Relaxed structures from a DFT study of these cases:
- MoOCl4 adsorbed on a full inhibitor layer of acetic acid (bound by AcOH → C2H3O2* + ½ H2; 7.4 per nm²) on bare W(110)
- the reaction MoOCl4 → MoOCl3* + Cl* at a full inhibitor layer of acetic acid (bound by AcOH → C2H3O2* + ½ H2; 7.4 per nm²) on bare W(110)
- the reaction [C2H3O2]* + MoOCl4 → Cl* + [C2H3O2]MoOCl3* at a full inhibitor layer of acetic acid (bound by AcOH → C2H3O2* + ½ H2; 7.4 per nm²) on bare W(110)
- MoOCl4 adsorbed on a full inhibitor layer of acetic acid (bound by AcOH → C2H3O2* + ½ H2; 7.4 per nm²), less one molecule per cell, on bare W(110)
- the reaction MoOCl4 → MoOCl3* + Cl* at a full inhibitor layer of acetic acid (bound by AcOH → C2H3O2* + ½ H2; 7.4 per nm²), less one molecule per cell, on bare W(110)

They can include metastable forms and reference structures, such as a clean host or a free molecule. Learned potentials proposed many of the starting structures, and made any amorphous part.

A slab (C20Cl4H30MoO21W84, net moment 1 μB), relaxed in r2SCAN+rVV10 with the first 42 atoms held:
160
Lattice="12.9382 0 0 -5.9863 11.47 0 0 0 27.5" pbc="T T F"
W 3.862 0.273 6
W 11.586 0.819 6
W 6.373 1.365 6
W 1.159 1.912 6
W 8.883 2.458 6
W 3.669 3.004 6
W -1.545 3.55 6
W 6.179 4.096 6
W 0.965 4.643 6
W 8.69 5.189 6
W 3.476 5.735 6
W -1.738 6.281 6
W 5.986 6.827 6
W 0.772 7.374 6
W 8.497 7.92 6
W 3.283 8.466 6
W -1.931 9.012 6
W 5.793 9.558 6
W 0.579 10.104 6
W -4.635 10.651 6
W 3.09 11.197 6
W 0 0 8.235
W 7.724 0.546 8.235
W 2.51 1.092 8.235
W 10.235 1.639 8.235
W 5.021 2.185 8.235
W -0.193 2.731 8.235
W 7.531 3.277 8.235
W 2.317 3.823 8.235
W 10.042 4.37 8.235
W 4.828 4.916 8.235
W -0.386 5.462 8.235
W 7.338 6.008 8.235
W 2.124 6.554 8.235
W -3.09 7.101 8.235
W 4.635 7.647 8.235
W -0.579 8.193 8.235
W 7.145 8.739 8.235
W 1.931 9.285 8.235
W -3.283 9.832 8.235
W 4.441 10.378 8.235
W -0.772 10.924 8.235
W 5.972 6.811 10.449
W -1.927 9.016 10.448
W 3.857 0.274 10.469
W 11.591 0.816 10.47
W 6.375 1.365 10.485
W 1.157 1.919 10.472
W 8.887 2.456 10.467
W 3.67 3.005 10.459
W -1.552 3.546 10.466
W 6.179 4.086 10.466
W 0.968 4.638 10.467
W 8.683 5.188 10.458
W 3.477 5.734 10.468
W -1.733 6.283 10.459
W 0.772 7.37 10.479
W 8.494 7.924 10.454
W 3.277 8.466 10.463
W 5.798 9.563 10.464
W 0.579 10.11 10.465
W -4.62 10.673 10.454
W 3.093 11.194 10.458
W 7.155 8.75 12.532
W -3.103 7.115 12.64
W 12.931 0.002 12.687
W 7.734 0.535 12.693
W 2.527 1.076 12.689
W 10.217 1.648 12.685
W 5.011 2.201 12.691
W -0.181 2.723 12.683
W 7.509 3.295 12.68
W 2.316 3.836 12.692
W 10.034 4.358 12.673
W 4.812 4.939 12.688
W -0.414 5.467 12.668
W 7.344 6.009 12.652
W 2.117 6.55 12.678
W 4.675 7.653 12.665
W -0.589 8.192 12.684
W 1.958 9.268 12.669
W -3.291 9.83 12.687
W 4.448 10.368 12.688
W -0.757 10.9 12.665
O 2.51 0.804 14.749
O 10.24 1.909 14.745
O 0.036 2.867 14.746
O 7.291 3.227 14.736
O 2.096 3.708 14.742
O 9.987 4.117 14.731
O 4.899 5.24 14.736
O -0.466 5.687 14.716
O 7.543 6.32 14.71
O -3.281 6.993 14.683
O 4.8 7.463 14.743
O -0.663 7.9 14.74
O 1.969 9.029 14.726
O -3.296 10.058 14.738
O 4.631 10.504 14.741
O -0.558 10.967 14.713
O 7.489 0.33 14.762
O 5.23 2.393 14.753
O 2.147 6.813 14.753
O 6.728 11.244 14.755
C 8.591 6.721 15.31
C -0.648 6.779 15.34
C 2.103 7.935 15.35
C 0.49 11.307 15.345
C 6.241 2.868 15.357
C 10.097 3.015 15.353
C 1.07 3.285 15.354
C 4.901 6.351 15.353
C 5.665 10.891 15.362
C -3.367 11.163 15.36
C 6.228 3.001 16.84
C 10.048 3.034 16.839
C 1.077 3.261 16.844
C 5.04 6.334 16.834
C -0.851 6.711 16.811
C 8.555 6.915 16.775
C 2.221 7.992 16.835
C -3.335 11.143 16.846
C 0.484 11.104 16.821
C 5.654 10.893 16.85
H -1.686 6.043 17.025
H 0.106 10.105 17.033
H 6.589 3.987 17.131
H 6.014 5.933 17.104
H 7.631 7.412 17.068
H -3.532 7.504 17.106
H 3.045 8.658 17.095
H 12.148 0.31 17.231
H 2.972 0.635 17.238
H 10.125 2.03 17.248
H 1.004 2.226 17.183
H 5.231 2.837 17.24
H 9.12 3.501 17.172
H 1.99 3.706 17.232
H 10.854 3.656 17.231
H 0.206 3.792 17.229
H -1.063 7.684 17.245
H 6.199 10.021 17.228
H -2.69 10.343 17.204
H -4.337 10.924 17.229
H 4.633 10.852 17.223
H 1.475 11.24 17.246
H 5.769 0.33 17.286
H 6.922 2.282 17.278
H 4.299 5.665 17.273
H 8.571 5.944 17.279
H 0.025 6.273 17.294
H 2.388 7.007 17.258
H 4.955 7.328 17.263
H 1.316 8.418 17.264
Cl 7.162 8.701 19.438
Cl -2.553 8.663 19.49
Cl -2.614 5.449 19.639
Cl 7.119 5.48 19.655
Mo 8.746 7.111 20.205
O 8.737 7.207 21.848

A slab (C20Cl4H30MoO21W84), relaxed in r2SCAN+rVV10 with the first 42 atoms held:
160
Lattice="12.9382 0 0 -5.9863 11.47 0 0 0 27.5" pbc="T T F"
W 3.862 0.273 6
W 11.586 0.819 6
W 6.373 1.365 6
W 1.159 1.912 6
W 8.883 2.458 6
W 3.669 3.004 6
W -1.545 3.55 6
W 6.179 4.096 6
W 0.965 4.643 6
W 8.69 5.189 6
W 3.476 5.735 6
W -1.738 6.281 6
W 5.986 6.827 6
W 0.772 7.374 6
W 8.497 7.92 6
W 3.283 8.466 6
W -1.931 9.012 6
W 5.793 9.558 6
W 0.579 10.104 6
W -4.635 10.651 6
W 3.09 11.197 6
W 0 0 8.235
W 7.724 0.546 8.235
W 2.51 1.092 8.235
W 10.235 1.639 8.235
W 5.021 2.185 8.235
W -0.193 2.731 8.235
W 7.531 3.277 8.235
W 2.317 3.823 8.235
W 10.042 4.37 8.235
W 4.828 4.916 8.235
W -0.386 5.462 8.235
W 7.338 6.008 8.235
W 2.124 6.554 8.235
W -3.09 7.101 8.235
W 4.635 7.647 8.235
W -0.579 8.193 8.235
W 7.145 8.739 8.235
W 1.931 9.285 8.235
W -3.283 9.832 8.235
W 4.441 10.378 8.235
W -0.772 10.924 8.235
W -1.931 9.01 10.449
W 3.092 11.195 10.449
W 3.858 0.275 10.466
W 11.589 0.817 10.468
W 6.377 1.361 10.476
W 1.165 1.928 10.469
W 8.887 2.452 10.462
W 3.668 3.002 10.457
W -1.553 3.556 10.46
W 6.183 4.087 10.458
W 0.968 4.64 10.454
W 8.684 5.196 10.459
W 3.472 5.723 10.464
W -1.735 6.281 10.461
W 5.982 6.833 10.462
W 0.77 7.367 10.48
W 8.496 7.923 10.457
W 3.279 8.466 10.465
W 5.795 9.566 10.477
W 0.579 10.105 10.461
W -4.63 10.654 10.469
W -0.189 2.767 12.647
W 4.838 4.913 12.646
W -0.006 0.053 12.665
W 7.738 0.524 12.689
W 2.574 1.087 12.681
W 10.19 1.624 12.669
W 5.038 2.178 12.675
W 7.516 3.289 12.66
W 10.03 4.363 12.663
W -0.417 5.457 12.679
W 7.344 6.023 12.659
W 2.101 6.546 12.671
W -3.118 7.116 12.659
W 4.65 7.621 12.652
W -0.598 8.18 12.681
W 7.099 8.804 12.682
W 1.961 9.273 12.66
W -3.293 9.822 12.674
W 4.481 10.356 12.703
W -0.744 10.892 12.653
W 2.33 3.822 12.758
O 2.701 0.782 14.743
O 10.105 1.876 14.738
O 5.256 2.343 14.734
O -0.247 2.584 14.694
O 7.296 3.223 14.725
O 9.958 4.1 14.723
O 4.995 5.151 14.685
O -0.511 5.668 14.716
O 7.533 6.235 14.739
O 2.087 6.843 14.738
O -3.325 7.011 14.721
O 4.689 7.346 14.749
O 1.959 9.06 14.716
O -3.241 10.029 14.72
O -0.535 10.938 14.715
O 7.499 0.336 14.751
O 0.036 0.384 14.756
O -0.678 7.887 14.754
O 6.809 9.063 14.753
O 4.825 10.145 14.755
Cl 2.375 3.835 15.07
C -0.041 1.513 15.33
C 6.25 2.845 15.335
C 9.99 2.988 15.333
C 4.843 6.229 15.328
C 8.555 6.686 15.335
C -0.679 6.758 15.339
C 2.058 7.958 15.337
C 5.834 9.637 15.336
C -3.192 11.136 15.334
C 0.509 11.3 15.336
C 0.192 1.627 16.798
C 6.213 2.985 16.82
C 9.883 3.01 16.82
C 4.835 6.129 16.814
C -0.882 6.669 16.812
C 8.512 6.859 16.818
C 2.142 8.005 16.824
C 5.875 9.716 16.827
C -3.021 11.101 16.814
C 0.527 11.111 16.816
H 1.256 1.859 16.92
H -1.723 6.002 17.002
H 0.172 10.106 17.038
H 8.941 3.482 17.099
H 6.6 3.963 17.096
H 4.117 5.363 17.11
H 7.522 7.191 17.122
H -3.678 7.582 17.131
H 2.937 8.697 17.108
H -2.325 10.305 17.075
H 3.31 0.59 17.191
H 9.926 2.004 17.232
H -0.384 2.455 17.206
H 5.199 2.861 17.196
H 10.687 3.614 17.245
H 5.821 5.817 17.155
H 2.307 7.018 17.242
H -1.079 7.646 17.248
H 1.215 8.407 17.229
H 5.488 8.786 17.245
H 6.903 9.826 17.168
H 5.253 10.536 17.18
H 1.527 11.258 17.217
H 5.815 0.331 17.289
H -0.029 0.708 17.332
H 6.87 2.243 17.276
H 8.72 5.904 17.309
H -0.005 6.213 17.275
H 4.574 7.068 17.286
H -3.978 10.872 17.289
O 1.938 4.934 18.123
Mo 1.464 3.888 19.332
Cl 2.661 1.953 19.656
Cl -0.8 3.808 19.727
Cl 2.042 5.037 21.217

A slab (C20Cl4H30MoO21W84), relaxed in r2SCAN+rVV10 with the first 42 atoms held:
160
Lattice="12.9382 0 0 -5.9863 11.47 0 0 0 27.5" pbc="T T F"
W 3.862 0.273 6
W 11.586 0.819 6
W 6.373 1.365 6
W 1.159 1.912 6
W 8.883 2.458 6
W 3.669 3.004 6
W -1.545 3.55 6
W 6.179 4.096 6
W 0.965 4.643 6
W 8.69 5.189 6
W 3.476 5.735 6
W -1.738 6.281 6
W 5.986 6.827 6
W 0.772 7.374 6
W 8.497 7.92 6
W 3.283 8.466 6
W -1.931 9.012 6
W 5.793 9.558 6
W 0.579 10.104 6
W -4.635 10.651 6
W 3.09 11.197 6
W 0 0 8.235
W 7.724 0.546 8.235
W 2.51 1.092 8.235
W 10.235 1.639 8.235
W 5.021 2.185 8.235
W -0.193 2.731 8.235
W 7.531 3.277 8.235
W 2.317 3.823 8.235
W 10.042 4.37 8.235
W 4.828 4.916 8.235
W -0.386 5.462 8.235
W 7.338 6.008 8.235
W 2.124 6.554 8.235
W -3.09 7.101 8.235
W 4.635 7.647 8.235
W -0.579 8.193 8.235
W 7.145 8.739 8.235
W 1.931 9.285 8.235
W -3.283 9.832 8.235
W 4.441 10.378 8.235
W -0.772 10.924 8.235
W -1.931 9.01 10.447
W 3.092 11.195 10.449
W 3.858 0.276 10.467
W 11.59 0.817 10.469
W 6.376 1.361 10.476
W 1.166 1.928 10.473
W 8.889 2.451 10.46
W 3.668 3.002 10.46
W -1.551 3.556 10.46
W 6.181 4.087 10.456
W 0.968 4.639 10.456
W 8.685 5.196 10.456
W 3.471 5.722 10.466
W -1.735 6.281 10.461
W 5.981 6.832 10.461
W 0.771 7.367 10.479
W 8.495 7.922 10.456
W 3.279 8.466 10.465
W 5.795 9.566 10.478
W 0.58 10.106 10.46
W -4.631 10.655 10.468
W 7.52 3.29 12.649
W 4.837 4.912 12.649
W -0.005 0.053 12.668
W 7.738 0.523 12.689
W 2.577 1.084 12.688
W 10.19 1.625 12.67
W 5.042 2.178 12.681
W -0.189 2.766 12.652
W 10.032 4.365 12.66
W -0.418 5.458 12.682
W 7.341 6.023 12.654
W 2.099 6.546 12.672
W -3.123 7.115 12.659
W 4.646 7.619 12.652
W -0.599 8.183 12.672
W 7.097 8.803 12.68
W 1.961 9.274 12.661
W -3.292 9.821 12.667
W 4.481 10.357 12.705
W -0.743 10.893 12.654
W 2.329 3.82 12.766
O 0.028 0.377 14.748
O 10.097 1.884 14.741
O 5.282 2.356 14.742
O -0.254 2.574 14.698
O 7.323 3.23 14.702
O 9.962 4.11 14.721
O 4.982 5.151 14.692
O -0.528 5.686 14.722
O 7.52 6.224 14.73
O 2.073 6.841 14.743
O -3.342 7.009 14.723
O 4.674 7.346 14.746
O -0.695 7.905 14.738
O 6.805 9.05 14.749
O 1.949 9.059 14.716
O -3.246 10.01 14.707
O -0.537 10.943 14.715
O 7.498 0.341 14.753
O 2.696 0.762 14.753
O 4.824 10.136 14.76
Cl 2.365 3.816 15.069
C -0.079 1.497 15.336
C 6.282 2.861 15.329
C 9.984 2.999 15.332
C 4.812 6.229 15.331
C 8.539 6.671 15.332
C -0.716 6.779 15.33
C 2.033 7.957 15.338
C 5.822 9.605 15.338
C -3.208 11.111 15.334
C 0.501 11.319 15.338
C -0.007 1.566 16.823
C 6.279 3.03 16.809
C 9.886 3.027 16.822
C 4.729 6.137 16.816
C -0.979 6.718 16.795
C 8.492 6.828 16.816
C 2.078 8.009 16.828
C 5.868 9.652 16.83
C -3.057 11.036 16.815
C 0.5 11.175 16.824
H 6.682 4.014 17.046
H -1.755 5.975 16.972
H -2.239 10.353 17.043
H 0.107 2.598 17.145
H 9.068 3.682 17.116
H 3.895 5.476 17.073
H -3.902 7.725 17.109
H 2.891 8.67 17.133
H 0.142 10.179 17.078
H 6.692 10.3 17.13
H 0.838 0.985 17.187
H 9.724 2.027 17.217
H 5.28 2.913 17.22
H 10.811 3.435 17.236
H 5.629 5.675 17.212
H 7.462 6.88 17.159
H -1.292 7.688 17.175
H 1.155 8.449 17.2
H 6.075 8.662 17.231
H 4.938 10.043 17.237
H -3.961 10.599 17.246
H 1.494 11.335 17.233
H 5.781 0.415 17.26
H 3.114 0.544 17.252
H 12.023 1.141 17.254
H 6.953 2.301 17.261
H 8.973 5.971 17.293
H -0.089 6.373 17.32
H 2.201 7.022 17.262
H 4.581 7.107 17.277
Cl 1.448 4.637 18.435
O 3.543 2.32 18.618
Mo 2.741 3.26 19.742
Cl 3.977 4.917 20.737
Cl 1.08 2.283 20.974

A slab (C20Cl4H30MoO21W84, net moment 1.7 μB), relaxed in r2SCAN+rVV10 with the first 42 atoms held:
160
Lattice="12.9382 0 0 -5.9863 11.47 0 0 0 27.5" pbc="T T F"
W 3.862 0.273 6
W 11.586 0.819 6
W 6.373 1.365 6
W 1.159 1.912 6
W 8.883 2.458 6
W 3.669 3.004 6
W -1.545 3.55 6
W 6.179 4.096 6
W 0.965 4.643 6
W 8.69 5.189 6
W 3.476 5.735 6
W -1.738 6.281 6
W 5.986 6.827 6
W 0.772 7.374 6
W 8.497 7.92 6
W 3.283 8.466 6
W -1.931 9.012 6
W 5.793 9.558 6
W 0.579 10.104 6
W -4.635 10.651 6
W 3.09 11.197 6
W 0 0 8.235
W 7.724 0.546 8.235
W 2.51 1.092 8.235
W 10.235 1.639 8.235
W 5.021 2.185 8.235
W -0.193 2.731 8.235
W 7.531 3.277 8.235
W 2.317 3.823 8.235
W 10.042 4.37 8.235
W 4.828 4.916 8.235
W -0.386 5.462 8.235
W 7.338 6.008 8.235
W 2.124 6.554 8.235
W -3.09 7.101 8.235
W 4.635 7.647 8.235
W -0.579 8.193 8.235
W 7.145 8.739 8.235
W 1.931 9.285 8.235
W -3.283 9.832 8.235
W 4.441 10.378 8.235
W -0.772 10.924 8.235
W -1.931 9.009 10.45
W 3.092 11.195 10.448
W 3.858 0.274 10.466
W 11.589 0.817 10.468
W 6.376 1.361 10.476
W 1.165 1.928 10.469
W 8.887 2.452 10.462
W 3.668 3.002 10.456
W -1.553 3.556 10.459
W 6.183 4.087 10.458
W 0.968 4.639 10.453
W 8.684 5.196 10.459
W 3.472 5.723 10.464
W -1.735 6.281 10.461
W 5.983 6.833 10.462
W 0.77 7.367 10.48
W 8.496 7.923 10.457
W 3.28 8.466 10.465
W 5.796 9.566 10.477
W 0.579 10.105 10.461
W -4.63 10.654 10.469
W -0.189 2.766 12.648
W 4.838 4.913 12.646
W -0.006 0.053 12.667
W 7.737 0.524 12.69
W 2.574 1.087 12.68
W 10.189 1.623 12.669
W 5.037 2.178 12.674
W 7.516 3.29 12.659
W 10.03 4.362 12.664
W -0.417 5.456 12.677
W 7.345 6.023 12.66
W 2.101 6.547 12.671
W -3.117 7.116 12.66
W 4.65 7.621 12.652
W -0.598 8.179 12.683
W 7.099 8.804 12.682
W 1.961 9.274 12.659
W -3.293 9.822 12.677
W 4.481 10.355 12.704
W -0.745 10.891 12.654
W 2.33 3.823 12.762
O 0.033 0.381 14.747
O 2.699 0.787 14.739
O 10.104 1.874 14.735
O 5.257 2.343 14.73
O -0.248 2.579 14.688
O 7.296 3.224 14.723
O 9.959 4.098 14.721
O 4.995 5.151 14.684
O -0.507 5.663 14.71
O 7.535 6.233 14.738
O 2.088 6.848 14.737
O -3.324 7.008 14.72
O 4.689 7.345 14.746
O 1.958 9.063 14.712
O -3.242 10.034 14.722
O -0.535 10.939 14.713
O 7.499 0.336 14.752
O -0.675 7.88 14.755
O 6.808 9.061 14.75
O 4.825 10.142 14.754
Cl 2.369 3.841 15.065
C -0.048 1.507 15.33
C 6.249 2.846 15.333
C 9.991 2.987 15.333
C 4.841 6.229 15.327
C 8.558 6.681 15.336
C -0.67 6.75 15.339
C 2.058 7.963 15.335
C 5.833 9.634 15.335
C -3.196 11.143 15.336
C 0.508 11.301 15.337
C 0.169 1.616 16.795
C 6.209 2.988 16.818
C 9.886 3.007 16.82
C 4.823 6.129 16.813
C -0.855 6.653 16.814
C 8.518 6.844 16.819
C 2.143 8.014 16.822
C 5.874 9.705 16.826
C -3.031 11.113 16.816
C 0.522 11.117 16.817
H 1.229 1.838 16.945
H -1.697 5.988 17.01
H 0.161 10.115 17.042
H 8.938 3.469 17.098
H 6.588 3.97 17.091
H 4.102 5.364 17.107
H 7.534 7.192 17.125
H -3.658 7.549 17.139
H 2.943 8.703 17.102
H -2.344 10.313 17.085
H 3.304 0.603 17.19
H 9.941 2.002 17.231
H -0.386 2.453 17.209
H 5.195 2.859 17.193
H 10.684 3.619 17.244
H 5.807 5.819 17.161
H 2.3 7.029 17.247
H 1.219 8.426 17.223
H 5.509 8.763 17.237
H 6.899 9.835 17.167
H 5.236 10.509 17.186
H 1.521 11.261 17.22
H 5.811 0.342 17.285
H -0.071 0.699 17.323
H 6.871 2.254 17.277
H 8.706 5.881 17.303
H 0.024 6.185 17.263
H 4.558 7.068 17.282
H -1.043 7.627 17.26
H -3.993 10.899 17.288
O 2.022 5.07 18.285
Cl 2.478 2.025 19.612
Mo 1.574 4.155 19.63
Cl -0.72 3.831 19.655
Cl 2.022 5.143 21.644
